Relaxed point defects in Al2SnMgP4 (I-4)

Each is one defect in a periodic cell, named by the atoms that it adds and removes. Nearby atoms may have rearranged, and its site needn't be the most stable one. Unless it was free, the lattice is the bulk crystal's, which may come from another functional.

One P vacancy (Al12Mg6P23Sn6, charge +3), relaxed in r2SCAN:
47
Lattice="2.8289 -8.4866 -5.6395 2.8289 8.4866 -5.6395 8.4866 -2.8289 5.6395" pbc="T T T"
Al 5.667 -2.813 -8.524
Mg 8.692 -0.163 -8.241
Al 5.383 3.105 -8.092
P 4.25 -4.098 -7.1
P 7.021 -1.521 -7.075
P 4.192 1.483 -7.031
Sn 6.034 -5.341 -5.936
Al 8.51 -2.768 -5.668
Al 2.883 -2.784 -5.635
Sn 5.661 0.01 -5.595
Sn 11.305 -0.017 -5.62
Al 8.496 2.812 -5.584
Sn 5.652 5.652 -5.584
P 12.798 -4.263 -4.228
P 7.256 -4.179 -4.165
P 4.125 -1.396 -4.192
P 9.767 -1.392 -4.215
P 7.198 1.404 -4.195
P 4.104 4.225 -4.222
Al 2.797 0.024 -2.87
Al 8.471 5.627 -2.854
Al 8.541 -5.663 -2.813
Mg 5.639 -2.793 -2.809
Mg 11.27 -2.831 -2.848
Al 8.483 -0.002 -2.801
Mg 5.669 2.829 -2.847
P 9.869 -10.006 -1.47
P 1.461 -1.333 -1.456
P 7.097 -6.899 -1.402
P 9.927 -4.379 -1.41
P 4.283 -4.346 -1.369
P 7.081 -1.298 -1.422
P 4.231 1.237 -1.396
P 9.911 1.296 -1.444
P 7.044 4.381 -1.435
Al 10.981 5.263 -0.371
Sn 8.485 -2.845 -0.016
Al 5.715 -0.019 0.014
Al 11.263 -0.004 0.006
Sn 8.44 2.792 -0.043
P 10.141 -7.155 1.363
P 6.975 -4.253 1.432
P 4.373 -1.409 1.401
P 9.996 -1.421 1.409
P 6.955 1.406 1.431
Mg 8.528 -5.719 2.746
Mg 8.506 -0.015 2.798

One P vacancy (Al12Mg6P23Sn6, charge -3), loosely relaxed in r2SCAN:
47
Lattice="2.8289 -8.4866 -5.6395 2.8289 8.4866 -5.6395 8.4866 -2.8289 5.6395" pbc="T T T"
Al 5.684 0.163 -10.998
Al 5.838 2.335 -8.629
Al 5.658 -2.849 -8.429
P 7.093 -1.433 -7.144
P 4.327 -4.16 -6.991
P 4.202 1.499 -7.048
Al 8.52 -2.749 -5.7
Al 2.875 -2.922 -5.597
Sn 5.618 -0.027 -5.625
Al 2.846 2.847 -5.639
Sn 5.633 -5.852 -5.411
P 7.3 -4.166 -4.296
P 12.821 -4.272 -4.183
P 4.095 -1.455 -4.152
P 9.81 -1.377 -4.246
P 7.203 1.411 -4.234
P 4.126 4.292 -4.248
Mg 5.276 -8.092 -3.081
Al 8.464 -5.622 -2.859
Mg 5.659 2.866 -2.861
Mg 5.664 -2.954 -2.824
Mg 11.272 -2.862 -2.803
Al 2.828 0.019 -2.758
Al 8.481 -0.014 -2.836
P 4.187 -4.579 -1.581
P 6.981 -6.932 -1.542
P 4.328 1.298 -1.465
P 7.099 4.405 -1.456
P 9.976 -10.045 -1.372
P 9.911 -4.443 -1.375
P 7.064 -1.328 -1.425
P 1.305 -1.13 -1.353
P 9.901 1.293 -1.439
Sn 8.509 -8.427 -0.091
Al 5.631 -5.665 -0.089
Sn 2.896 -2.766 -0.113
Sn 8.504 -2.848 0.006
Al 5.638 -0.011 0.007
Sn 8.478 2.836 0.006
P 6.919 -4.246 1.403
P 10.041 -1.407 1.42
P 6.948 1.394 1.436
P 10.15 -7.229 1.471
P 4.305 -1.262 1.524
Mg 8.569 -5.653 2.83
Al 5.671 -2.741 2.818
Mg 8.529 0.018 2.871

One P vacancy (Al12Mg6P23Sn6, charge +1), relaxed in r2SCAN:
47
Lattice="2.8289 -8.4866 -5.6395 2.8289 8.4866 -5.6395 8.4866 -2.8289 5.6395" pbc="T T T"
Al 5.685 -2.893 -8.404
Al 5.5 3.062 -8.241
P 7.096 -1.452 -7.15
P 4.249 1.512 -7.079
P 4.321 -4.193 -6.962
Al 2.9 -2.823 -5.677
Al 8.469 -2.819 -5.698
Sn 11.268 -0.018 -5.664
Sn 5.688 -0.001 -5.626
Al 8.5 2.824 -5.618
Sn 5.663 5.657 -5.583
Sn 5.525 -5.869 -5.348
P 7.216 -4.243 -4.265
P 12.841 -4.312 -4.186
P 4.143 -1.405 -4.214
P 9.756 -1.416 -4.24
P 7.196 1.432 -4.202
P 4.128 4.22 -4.212
Mg 5.653 -8.342 -2.919
Al 8.516 -5.6 -2.851
Mg 5.727 -2.813 -2.865
Mg 11.299 -2.823 -2.863
Al 2.889 0.047 -2.825
Al 8.491 0.006 -2.827
Mg 5.633 2.811 -2.771
P 9.905 -10.006 -1.457
P 7.08 -6.896 -1.45
P 1.472 -1.317 -1.458
P 9.943 -4.367 -1.425
P 4.297 -4.315 -1.404
P 7.094 -1.28 -1.426
P 4.22 1.309 -1.359
P 9.922 1.291 -1.442
P 7.086 4.379 -1.446
Al 11.043 5.3 -0.292
Sn 8.522 -2.816 -0.021
Al 5.668 0.009 -0.029
Al 11.312 0 -0.006
Sn 8.45 2.79 -0.028
P 10.069 -7.11 1.353
P 6.971 -4.218 1.408
P 4.352 -1.371 1.424
P 10.046 -1.412 1.419
P 6.956 1.4 1.44
Mg 8.502 -5.681 2.768
Al 5.649 -2.825 2.793
Mg 8.558 0.041 2.829

One P vacancy (Al12Mg6P23Sn6, charge -1), loosely relaxed in r2SCAN:
47
Lattice="2.8289 -8.4866 -5.6395 2.8289 8.4866 -5.6395 8.4866 -2.8289 5.6395" pbc="T T T"
Al 5.564 0.147 -10.93
Al 5.608 2.457 -8.7
Al 5.669 -2.872 -8.402
P 7.104 -1.422 -7.17
P 4.187 1.486 -7.049
P 4.361 -4.199 -6.935
Al 8.539 -2.732 -5.723
Al 2.9 -2.877 -5.618
Sn 5.633 -0.022 -5.636
Sn 5.738 -5.796 -5.346
P 7.352 -4.119 -4.26
P 9.814 -1.358 -4.264
P 4.116 -1.426 -4.158
P 7.199 1.419 -4.247
P 4.118 4.237 -4.231
P 12.786 -4.334 -4.146
Mg 5.439 -8.236 -3.15
Al 8.519 -5.6 -2.86
Mg 5.697 -2.889 -2.839
Mg 11.257 -2.858 -2.819
Al 8.491 0.006 -2.85
Mg 5.671 2.839 -2.833
Al 2.849 0.031 -2.743
P 7.009 -6.916 -1.566
P 4.182 -4.518 -1.6
P 7.099 4.391 -1.456
P 9.928 -10.011 -1.366
P 9.93 -4.418 -1.373
P 7.095 -1.31 -1.434
P 4.314 1.314 -1.419
P 9.906 1.292 -1.441
P 1.367 -1.152 -1.276
Sn 8.456 -8.409 -0.085
Al 5.629 -5.662 -0.077
Sn 2.816 -2.886 -0.09
Sn 8.517 -2.836 0.001
Al 5.664 -0.021 -0.023
Al 11.303 -0.006 0.002
Sn 8.461 2.805 -0.008
P 10.057 -7.132 1.414
P 6.939 -4.244 1.391
P 4.3 -1.412 1.388
P 10.034 -1.42 1.446
P 6.951 1.378 1.444
Al 5.68 -2.795 2.817
Mg 8.531 -5.604 2.869
Mg 8.545 0.026 2.889

One P vacancy (Al12Mg6P23Sn6, charge +2, atomic moments summing to 0.4 μB), relaxed in r2SCAN:
47
Lattice="2.8289 -8.4866 -5.6395 2.8289 8.4866 -5.6395 8.4866 -2.8289 5.6395" pbc="T T T"
Al 5.679 -2.852 -8.467
Mg 8.621 -0.045 -8.363
Al 5.409 3.103 -8.137
P 7.052 -1.489 -7.105
P 4.284 -4.13 -7.048
P 4.21 1.492 -7.044
Al 2.892 -2.807 -5.667
Al 8.488 -2.798 -5.69
Sn 5.734 -5.639 -5.617
Sn 5.676 0.007 -5.601
Sn 11.282 -0.022 -5.642
Al 8.497 2.818 -5.598
Sn 5.653 5.656 -5.587
P 12.823 -4.283 -4.21
P 7.246 -4.199 -4.215
P 4.137 -1.41 -4.208
P 9.754 -1.404 -4.23
P 7.191 1.427 -4.191
P 4.117 4.226 -4.22
Mg 11.282 -2.826 -2.861
Al 2.849 0.023 -2.852
Al 8.532 -5.623 -2.838
Mg 5.69 -2.807 -2.836
Al 8.485 0.005 -2.816
Mg 5.646 2.842 -2.799
P 9.891 -10 -1.466
P 1.464 -1.325 -1.459
P 7.097 -6.887 -1.424
P 9.937 -4.371 -1.418
P 4.289 -4.332 -1.385
P 7.095 -1.294 -1.425
P 4.246 1.263 -1.407
P 9.912 1.297 -1.443
P 7.076 4.388 -1.442
Al 11.009 5.283 -0.338
Sn 8.509 -2.831 -0.016
Al 5.696 -0.006 -0.021
Al 11.28 0.002 0.005
Sn 8.441 2.793 -0.032
P 10.103 -7.136 1.354
P 6.975 -4.238 1.419
P 4.373 -1.394 1.401
P 10.023 -1.42 1.42
P 6.951 1.4 1.432
Mg 8.514 -5.703 2.756
Al 5.653 -2.839 2.784
Mg 8.533 0.022 2.81

One P vacancy (Al12Mg6P23Sn6, charge -2, atomic moments summing to 0.4 μB), loosely relaxed in r2SCAN:
47
Lattice="2.8289 -8.4866 -5.6395 2.8289 8.4866 -5.6395 8.4866 -2.8289 5.6395" pbc="T T T"
Al 5.636 0.144 -10.982
Al 5.749 2.394 -8.648
Al 5.661 -2.856 -8.418
P 7.098 -1.426 -7.159
P 4.347 -4.182 -6.967
P 4.193 1.497 -7.046
Al 8.527 -2.741 -5.712
Al 2.887 -2.908 -5.609
Sn 5.625 -0.025 -5.634
Al 2.829 2.837 -5.638
Sn 5.688 -5.83 -5.386
P 7.323 -4.145 -4.279
P 9.81 -1.372 -4.251
P 12.805 -4.299 -4.173
P 4.106 -1.444 -4.162
P 7.201 1.414 -4.241
P 4.122 4.269 -4.24
Mg 5.321 -8.134 -3.122
Al 8.493 -5.612 -2.86
Mg 5.668 2.856 -2.852
Mg 5.678 -2.924 -2.832
Mg 11.268 -2.862 -2.809
Al 2.844 0.017 -2.752
Al 8.484 -0.004 -2.842
P 7 -6.927 -1.551
P 4.18 -4.536 -1.571
P 4.326 1.305 -1.453
P 7.098 4.401 -1.458
P 9.944 -10.021 -1.369
P 9.92 -4.433 -1.371
P 7.079 -1.324 -1.43
P 9.9 1.295 -1.44
P 1.348 -1.16 -1.318
Sn 8.478 -8.421 -0.078
Al 5.632 -5.664 -0.08
Sn 2.861 -2.82 -0.081
Sn 8.512 -2.842 0.006
Al 5.648 -0.017 -0.012
Sn 8.466 2.822 0
P 10.11 -7.197 1.444
P 6.929 -4.242 1.402
P 10.042 -1.416 1.437
P 6.948 1.384 1.436
P 4.292 -1.318 1.465
Mg 8.553 -5.637 2.842
Al 5.67 -2.76 2.816
Mg 8.536 0.023 2.877

One Mg vacancy (Al12Mg5P24Sn6, charge -2), relaxed in r2SCAN:
47
Lattice="2.8289 -8.4866 -5.6395 2.8289 8.4866 -5.6395 8.4866 -2.8289 5.6395" pbc="T T T"
Al 5.693 -2.875 -8.511
Mg 8.479 -0.018 -8.465
Al 5.659 2.826 -8.44
P 4.259 -4.12 -7.062
P 7.056 -1.551 -7.065
P 4.247 1.542 -7.035
Sn 5.714 -5.715 -5.699
Al 8.527 -2.875 -5.713
Al 2.848 -2.825 -5.642
Sn 5.729 0.049 -5.582
Sn 11.306 -0.012 -5.634
Al 8.434 2.784 -5.587
Al 2.867 2.89 -5.594
Sn 5.595 5.608 -5.566
P 4.113 -7.064 -4.219
P 12.852 -4.255 -4.218
P 7.195 -4.237 -4.235
P 4.121 -1.393 -4.215
P 9.762 -1.431 -4.217
P 7.105 1.521 -4.098
P 4.216 4.132 -4.097
Al 8.456 0.043 -2.868
Al 8.476 -5.662 -2.84
Mg 5.654 -2.83 -2.82
Mg 11.331 -2.823 -2.813
Al 2.878 0.04 -2.77
Mg 11.304 2.837 -2.801
Al 8.425 5.623 -2.781
P 4.353 1.397 -1.542
P 6.96 4.262 -1.547
P 9.895 -10.03 -1.434
P 7.062 -6.942 -1.417
P 4.236 -4.361 -1.402
P 9.891 -4.37 -1.422
P 1.429 -1.283 -1.42
P 7.076 -1.276 -1.43
P 9.886 1.283 -1.416
Al 5.602 0.038 -0.058
Sn 8.432 2.884 -0.068
Sn 8.478 -2.816 0.018
Al 11.311 5.648 0.002
P 10.028 -7.066 1.428
P 6.928 -4.241 1.434
P 4.374 -1.419 1.409
P 10.046 -1.409 1.431
P 6.941 1.415 1.401
Mg 8.486 0.011 2.807

One Mg vacancy (Al12Mg5P24Sn6, charge -1, atomic moments summing to 0.5 μB), relaxed in r2SCAN:
47
Lattice="2.8289 -8.4866 -5.6395 2.8289 8.4866 -5.6395 8.4866 -2.8289 5.6395" pbc="T T T"
Mg 8.482 -0.009 -8.465
Al 5.659 2.828 -8.451
Al 5.68 -2.863 -8.415
P 4.251 1.524 -7.056
P 4.248 -4.137 -7.038
P 7.08 -1.541 -7.046
Sn 5.716 -5.724 -5.685
Al 8.528 -2.884 -5.694
Al 2.836 -2.822 -5.636
Sn 5.698 0.027 -5.595
Sn 11.31 -0.007 -5.633
Al 2.835 2.814 -5.626
Al 8.46 2.814 -5.612
Sn 5.665 5.649 -5.606
Al 2.837 8.477 -5.631
P 4.116 -7.066 -4.212
P 12.88 -4.291 -4.226
P 7.195 -4.242 -4.234
P 4.114 -1.396 -4.21
P 9.75 -1.413 -4.217
P 4.149 4.202 -4.192
P 7.126 1.507 -4.148
Al 8.476 -5.659 -2.837
Mg 5.663 -2.823 -2.834
Mg 11.325 -2.84 -2.824
Al 2.881 0.037 -2.761
Al 8.45 0.038 -2.811
Mg 11.304 2.836 -2.807
Al 8.436 5.626 -2.77
P 4.351 1.415 -1.556
P 6.959 4.266 -1.548
P 9.899 -10.033 -1.421
P 7.066 -6.945 -1.418
P 4.248 -4.361 -1.421
P 9.89 -4.37 -1.424
P 1.426 -1.291 -1.42
P 7.063 -1.277 -1.417
P 9.888 1.296 -1.403
Al 5.601 0.057 -0.058
Sn 8.416 2.878 -0.057
Sn 8.477 -2.822 0.015
P 10.024 -7.065 1.431
P 6.929 -4.235 1.437
P 4.391 -1.404 1.422
P 10.033 -1.425 1.441
P 6.939 1.412 1.408
Mg 8.481 0.006 2.813

One Al vacancy (Al11Mg6P24Sn6, charge -3), relaxed in r2SCAN:
47
Lattice="2.8289 -8.4866 -5.6395 2.8289 8.4866 -5.6395 8.4866 -2.8289 5.6395" pbc="T T T"
Al 5.58 -2.834 -8.5
P 7.087 -1.565 -7.109
P 4.263 1.552 -7.09
P 4.268 -4.162 -7.038
Al 8.513 -2.822 -5.659
Sn 5.687 -0.011 -5.683
Al 2.836 -2.858 -5.647
Al 2.836 2.824 -5.648
Sn 5.601 -5.727 -5.525
P 4.038 -7.134 -4.266
P 12.925 -4.218 -4.261
P 7.236 -4.228 -4.227
P 4.147 -1.412 -4.242
P 9.794 -1.397 -4.227
P 7.205 1.42 -4.214
P 4.124 4.245 -4.23
Mg 5.613 -8.422 -2.878
Al 2.908 -5.674 -2.88
Mg 11.377 -2.874 -2.887
Al 8.484 -5.668 -2.819
Mg 5.665 -2.849 -2.822
Al 2.819 -0.081 -2.782
Al 8.505 -0.004 -2.817
Mg 5.651 2.843 -2.807
P 9.917 -10.093 -1.364
P 7.056 -6.931 -1.412
P 4.238 -4.367 -1.408
P 9.91 -4.356 -1.427
P 7.076 -1.291 -1.411
P 1.384 -1.231 -1.4
P 4.228 1.3 -1.419
P 9.892 1.302 -1.413
P 7.097 4.358 -1.418
Sn 8.544 -8.524 -0.088
Sn 2.772 -2.764 -0.09
Al 5.663 -5.632 -0.003
Sn 8.49 -2.843 0.037
Al 5.62 -0.005 0.009
Sn 8.531 2.868 0.108
P 10.01 -7.068 1.423
P 4.328 -1.422 1.409
P 10.048 -1.42 1.446
P 6.935 1.38 1.432
P 6.919 -4.228 1.465
Mg 8.537 -5.61 2.865
Al 5.658 -2.732 2.861
Mg 8.432 -0.063 2.893

One Al vacancy (Al11Mg6P24Sn6, charge -2, atomic moments summing to 0.5 μB), relaxed in r2SCAN:
47
Lattice="2.8289 -8.4866 -5.6395 2.8289 8.4866 -5.6395 8.4866 -2.8289 5.6395" pbc="T T T"
Al 5.597 -2.791 -8.519
P 7.095 -1.552 -7.11
P 4.266 1.549 -7.092
P 4.294 -4.115 -7.039
Al 8.505 -2.825 -5.659
Sn 5.686 -0.01 -5.682
Al 2.848 2.824 -5.653
Al 2.839 -2.845 -5.643
Al 8.485 2.836 -5.632
Sn 5.614 -5.708 -5.538
P 4.007 -7.118 -4.323
P 12.909 -4.191 -4.298
P 7.241 -4.237 -4.22
P 4.159 -1.416 -4.239
P 9.779 -1.417 -4.2
P 7.201 1.413 -4.207
P 4.12 4.255 -4.227
Mg 5.582 -8.421 -2.901
Al 2.912 -5.678 -2.864
Mg 11.375 -2.885 -2.867
Al 8.488 -5.675 -2.806
Mg 5.67 -2.853 -2.819
Al 2.845 -0.076 -2.787
Al 8.491 -0.003 -2.801
Mg 5.641 2.834 -2.811
Al 8.445 5.658 -2.804
P 9.844 -9.967 -1.484
P 7.044 -6.954 -1.424
P 4.249 -4.37 -1.402
P 9.904 -4.363 -1.418
P 7.071 -1.299 -1.403
P 1.4 -1.241 -1.422
P 4.235 1.296 -1.407
P 9.888 1.292 -1.403
P 7.084 4.327 -1.397
Sn 2.775 -2.775 -0.076
Sn 8.495 -8.485 0.009
Sn 8.491 -2.841 0.035
Al 5.626 -0.016 0.015
Sn 8.529 2.843 0.119
P 10.024 -7.057 1.443
P 4.327 -1.42 1.428
P 10.074 -1.438 1.432
P 6.936 -4.254 1.461
P 6.931 1.356 1.458
Mg 8.524 -5.628 2.882
Mg 8.555 -0.01 2.853

One Sn vacancy (Al12Mg6P24Sn5, charge -4), relaxed in r2SCAN:
47
Lattice="2.8289 -8.4866 -5.6395 2.8289 8.4866 -5.6395 8.4866 -2.8289 5.6395" pbc="T T T"
Al 5.637 -0.006 -11.224
Al 5.789 -2.819 -8.383
Mg 8.393 -0.077 -8.355
Al 5.55 2.834 -8.384
P 4.24 -4.115 -7.065
P 7.005 -1.521 -6.963
P 4.342 1.51 -6.987
Al 8.43 -2.797 -5.734
Al 2.93 2.777 -5.732
Sn 5.645 -5.672 -5.634
Al 2.868 -2.745 -5.591
Sn 11.271 -0.012 -5.592
Al 8.434 2.774 -5.571
Sn 5.661 5.626 -5.635
P 4.13 -1.327 -4.317
P 7.181 1.328 -4.33
P 4.091 -7.055 -4.171
P 12.867 -4.269 -4.155
P 7.192 -4.239 -4.218
P 9.757 -1.474 -4.202
P 4.125 4.207 -4.215
Mg 5.573 -2.731 -2.927
Al 2.837 -0.105 -2.898
Al 8.482 0.106 -2.913
Mg 5.75 2.73 -2.929
Al 8.471 -5.652 -2.821
Al 8.474 5.64 -2.827
Mg 11.404 -2.728 -2.737
P 9.898 -4.342 -1.457
P 7.095 -1.26 -1.477
P 4.216 1.276 -1.462
P 9.882 -10.032 -1.41
P 7.067 -6.949 -1.428
P 4.282 -4.348 -1.441
P 1.387 -1.275 -1.383
P 9.93 1.27 -1.401
P 7.068 4.338 -1.424
Sn 8.506 -2.783 -0.015
Al 5.657 -0.001 -0.048
Sn 8.529 2.832 -0.016
P 10.033 -7.048 1.374
P 6.967 -4.222 1.398
P 4.369 -1.383 1.425
P 10.047 -1.381 1.419
P 6.943 1.419 1.412
Mg 8.492 -5.666 2.816
Mg 8.491 -0.002 2.822

One Sn vacancy (Al12Mg6P24Sn5, charge -3, atomic moments summing to 0.5 μB), relaxed in r2SCAN:
47
Lattice="2.8289 -8.4866 -5.6395 2.8289 8.4866 -5.6395 8.4866 -2.8289 5.6395" pbc="T T T"
Al 5.642 -0.008 -11.232
Al 5.781 -2.834 -8.379
Mg 8.421 -0.07 -8.361
Al 5.662 2.861 -8.418
P 4.235 -4.116 -7.057
P 4.207 1.599 -7.108
P 7.027 -1.527 -6.986
Al 8.43 -2.801 -5.699
Sn 5.66 -5.664 -5.645
Al 2.872 -2.764 -5.57
Sn 11.276 -0.022 -5.599
Al 2.871 2.817 -5.642
Al 8.457 2.787 -5.566
Sn 5.663 5.642 -5.629
P 4.13 -1.29 -4.352
P 7.171 1.347 -4.352
P 4.123 -7.071 -4.184
P 12.889 -4.298 -4.173
P 7.188 -4.239 -4.207
P 9.767 -1.464 -4.183
P 4.148 4.207 -4.195
Mg 5.579 -2.704 -2.951
Al 2.842 -0.099 -2.892
Al 8.457 0.1 -2.921
Mg 5.76 2.726 -2.906
Al 8.467 -5.664 -2.822
Mg 11.362 -2.858 -2.774
Al 8.47 5.64 -2.819
P 7.087 -1.259 -1.479
P 4.218 1.275 -1.462
P 9.882 -10.038 -1.405
P 7.073 -6.952 -1.418
P 9.88 -4.383 -1.423
P 4.309 -4.321 -1.431
P 1.395 -1.273 -1.385
P 9.933 1.263 -1.428
P 7.064 4.34 -1.412
Sn 8.495 -2.783 -0.019
Al 5.657 0.003 -0.046
Sn 8.525 2.821 -0.021
P 10.024 -7.074 1.41
P 6.971 -4.214 1.407
P 4.378 -1.386 1.424
P 10.025 -1.392 1.439
P 6.945 1.417 1.41
Mg 8.496 -5.65 2.82
Mg 8.476 0.001 2.834

One interstitial P atom (Al12Mg6P25Sn6, charge +1), loosely relaxed in r2SCAN:
49
Lattice="2.8289 -8.4866 -5.6395 2.8289 8.4866 -5.6395 8.4866 -2.8289 5.6395" pbc="T T T"
Al 5.651 -2.776 -8.492
Al 5.781 2.905 -7.535
P 4.256 -4.112 -7.181
P 7.075 -1.493 -7.1
P 4.201 1.445 -6.867
Sn 5.809 -5.683 -5.916
Sn 11.169 -0.054 -5.837
Al 8.487 -2.835 -5.702
Sn 5.697 -0.101 -5.515
Al 2.789 2.819 -5.517
Al 8.64 2.805 -5.411
Sn 5.645 5.799 -5.407
P 4.127 -7.024 -4.558
P 7.175 -4.266 -4.335
P 12.875 -4.223 -4.292
P 9.768 -1.422 -4.273
P 4.066 -1.514 -4.243
P 7.265 1.344 -4.157
P 4.119 4.257 -4.151
P 3.345 -5.054 -4.036
Al 8.488 -5.614 -2.915
Mg 5.539 -3.016 -2.879
Mg 11.386 -2.753 -2.932
Al 2.844 -0.065 -2.86
Mg 5.731 2.822 -2.872
Mg 5.556 -8.323 -2.826
Al 8.495 -0.097 -2.769
Mg 11.419 2.702 -2.751
P 9.911 -4.27 -1.579
P 4.365 1.19 -1.578
P 9.883 -10.003 -1.516
P 7.013 -6.816 -1.473
P 7.028 -1.415 -1.463
P 7.094 4.371 -1.468
P 1.479 -1.355 -1.422
P 9.921 1.213 -1.396
P 4.429 -4.188 -0.921
Al 11.302 -5.596 -0.214
Sn 8.511 -2.858 -0.028
Al 5.697 -0.036 -0.049
Sn 8.497 2.827 -0.044
P 9.902 -7.032 1.065
P 6.943 1.428 1.362
P 9.999 -1.465 1.465
P 4.387 -1.266 1.539
P 7.115 -4.254 1.559
Al 5.672 -2.83 2.788
Mg 8.468 0.023 2.752
Al 8.428 -2.88 5.467

One interstitial P atom (Al12Mg6P25Sn6, charge -1), loosely relaxed in r2SCAN:
49
Lattice="2.8289 -8.4866 -5.6395 2.8289 8.4866 -5.6395 8.4866 -2.8289 5.6395" pbc="T T T"
P 5.005 -0.805 -9.496
Al 5.63 2.78 -8.455
Al 5.685 -2.769 -8.407
Mg 8.431 -0.044 -8.43
P 4.331 -4.116 -6.971
P 4.216 1.571 -6.978
P 7.142 -1.592 -6.929
Sn 5.566 5.598 -5.655
Sn 5.738 -5.62 -5.552
Al 2.849 -2.848 -5.601
Sn 5.654 -0.027 -5.63
Sn 11.318 -0.018 -5.635
Al 8.451 2.789 -5.63
Al 8.546 -2.861 -5.548
P 4.181 -7.027 -4.215
P 9.848 -1.456 -4.177
P 4.119 -1.411 -4.178
P 7.175 1.38 -4.19
P 4.007 4.261 -4.215
P 7.279 -4.244 -4.122
P 11.915 -5.149 -3.757
Mg 5.567 2.818 -2.879
Al 8.525 -5.702 -2.786
Mg 5.641 -2.872 -2.806
Al 8.466 -0.083 -2.844
Al 2.805 0.014 -2.838
Mg 11.26 2.794 -2.837
Al 8.44 5.646 -2.821
Mg 11.349 -2.836 -2.744
P 9.893 -9.975 -1.502
P 1.397 -1.317 -1.497
P 9.857 1.218 -1.479
P 6.974 4.364 -1.485
P 7.056 -6.969 -1.406
P 4.208 -4.406 -1.415
P 9.896 -4.375 -1.357
P 7.044 -1.343 -1.412
P 4.21 1.276 -1.421
Sn 8.17 2.572 -0.195
Al 0.123 0.145 -0.142
Al 5.514 -0.14 -0.039
Al 11.236 -0.007 0.037
Sn 8.432 -2.88 0.054
P 10.014 -7.095 1.44
P 4.251 -1.5 1.416
P 6.726 1.235 1.379
P 6.871 -4.273 1.458
P 9.954 -1.41 1.454
Mg 8.509 0.159 2.792

One interstitial P atom (Al12Mg6P25Sn6, charge -3), loosely relaxed in r2SCAN:
49
Lattice="2.8289 -8.4866 -5.6395 2.8289 8.4866 -5.6395 8.4866 -2.8289 5.6395" pbc="T T T"
Al 5.717 -2.772 -8.412
Mg 8.472 -0.033 -8.42
Al 5.532 2.853 -8.423
P 4.272 -4.14 -7.107
P 3.828 1.905 -7.087
P 7.133 -1.586 -6.995
Sn 5.639 0.139 -5.792
Al 2.893 -2.828 -5.68
Sn 5.675 -5.671 -5.639
Al 8.501 -2.861 -5.647
Sn 11.302 -0.017 -5.58
Al 8.466 2.771 -5.565
Sn 5.583 5.541 -5.591
Al 2.898 -8.454 -5.543
P 4.19 -1.444 -4.255
P 7.221 -4.289 -4.208
P 9.719 -1.463 -4.24
P 4.136 -7.005 -4.147
P 12.96 -4.097 -4.075
P 7.262 1.365 -4.112
P 4.053 4.183 -4.111
Al 8.509 -5.693 -2.806
Mg 5.623 -2.917 -2.839
Mg 11.313 -2.747 -2.811
Al 2.906 -0.127 -2.802
Mg 5.719 2.798 -2.775
Al 8.435 5.677 -2.802
Al 8.57 -0.016 -2.684
P 10.656 0.709 -1.889
P 9.933 -4.376 -1.453
P 7.041 -1.38 -1.45
P 7.07 -6.951 -1.393
P 4.211 -4.438 -1.379
P 1.469 -1.302 -1.353
P 4.263 1.249 -1.417
P 7.029 4.425 -1.428
P 9.893 -10.069 -1.336
Sn 9.249 3.382 -0.664
Sn 8.463 -2.883 -0.022
Al 5.604 -0.12 0.002
P 8.516 1.191 0.14
Al 10.798 0.236 0.354
P 10.06 -6.994 1.367
P 6.922 -4.232 1.419
P 4.29 -1.472 1.404
P 6.798 1.179 1.534
P 9.958 -1.61 1.563
Mg 8.493 -5.574 2.84
Mg 8.458 -0.084 2.875

One interstitial P atom (Al12Mg6P25Sn6, charge +2, atomic moments summing to 0.5 μB), loosely relaxed in r2SCAN:
49
Lattice="2.8289 -8.4866 -5.6395 2.8289 8.4866 -5.6395 8.4866 -2.8289 5.6395" pbc="T T T"
Al 5.667 -2.805 -8.494
Al 5.834 2.754 -7.738
P 4.273 -4.137 -7.144
P 7.073 -1.516 -7.097
P 4.196 1.434 -6.941
Sn 5.856 -5.668 -5.852
Sn 11.172 -0.086 -5.807
Al 8.495 -2.842 -5.696
Sn 5.695 -0.084 -5.551
Al 2.803 2.824 -5.569
Al 8.606 2.793 -5.463
Sn 5.639 5.749 -5.478
P 4.032 -6.952 -4.411
P 7.204 -4.258 -4.284
P 12.855 -4.261 -4.264
P 9.757 -1.434 -4.252
P 3.403 -4.864 -4.222
P 4.09 -1.48 -4.22
P 7.24 1.356 -4.177
P 4.123 4.235 -4.181
Al 8.503 -5.651 -2.892
Mg 5.617 -2.931 -2.857
Mg 11.348 -2.807 -2.924
Al 2.839 -0.033 -2.852
Mg 5.718 2.826 -2.86
Mg 5.598 -8.38 -2.798
Al 8.493 -0.067 -2.789
Mg 11.36 2.813 -2.703
P 9.891 -10.009 -1.492
P 7.037 -6.856 -1.459
P 9.896 -4.311 -1.533
P 4.354 1.196 -1.53
P 7.09 4.364 -1.456
P 7.058 -1.377 -1.446
P 1.464 -1.281 -1.388
P 9.92 1.23 -1.417
P 4.39 -4.254 -1.074
Al 11.346 -5.557 -0.183
Al 11.22 5.611 -0.101
Sn 8.507 -2.846 -0.016
Al 5.706 -0.047 -0.024
Sn 8.486 2.808 -0.042
P 9.871 -7.026 1.159
P 10.021 -1.451 1.438
P 6.956 1.406 1.383
P 7.056 -4.239 1.514
P 4.369 -1.316 1.499
Al 5.655 -2.83 2.8
Mg 8.489 0.003 2.763
